Relaxed surfaces of Rh2CuSn (Fm-3m)

Miller indices refer to the conventional cell with roughly a = 6.1 Å. A slab's termination, or an adsorbate's site, needn't be the most stable one. Unless it was free, the lattice is the bulk crystal's, which may come from another functional.

A (110) slab with C added as an adsorbate (CCu8Rh16Sn8), relaxed in RPBE with the first 16 atoms held:
33
Lattice="4.4281 6.2623 0 -4.4281 6.2623 0 0 0 20.9822" pbc="T T F"
Sn 0 0 5.811
Sn 0 6.262 5.811
Cu 0 3.131 5.893
Cu 0 9.393 5.893
Rh -2.214 4.668 6.032
Rh 2.214 4.668 6.032
Rh -2.214 7.856 6.032
Rh 2.214 7.856 6.032
Rh 0 1.56 8.101
Rh 0 4.702 8.101
Cu -2.214 6.262 8.139
Cu 2.214 6.262 8.139
Rh 0 7.822 8.101
Rh 0 10.964 8.101
Sn -2.214 3.131 8.202
Sn 2.214 3.131 8.202
Sn 0 6.262 10.236
Sn 0 0 10.282
Cu 0 3.112 10.325
Cu 0 9.413 10.325
Rh -2.189 4.7 10.403
Rh 2.189 4.7 10.403
Rh -2.189 7.825 10.403
Rh 2.189 7.825 10.403
Rh 0 1.53 12.451
Rh 0 4.727 12.537
Rh 0 7.798 12.538
Rh 0 10.995 12.451
Sn -2.214 3.131 12.667
Sn 2.214 3.131 12.667
Cu -2.197 6.262 12.7
Cu 2.197 6.262 12.7
C 0 6.262 13.54
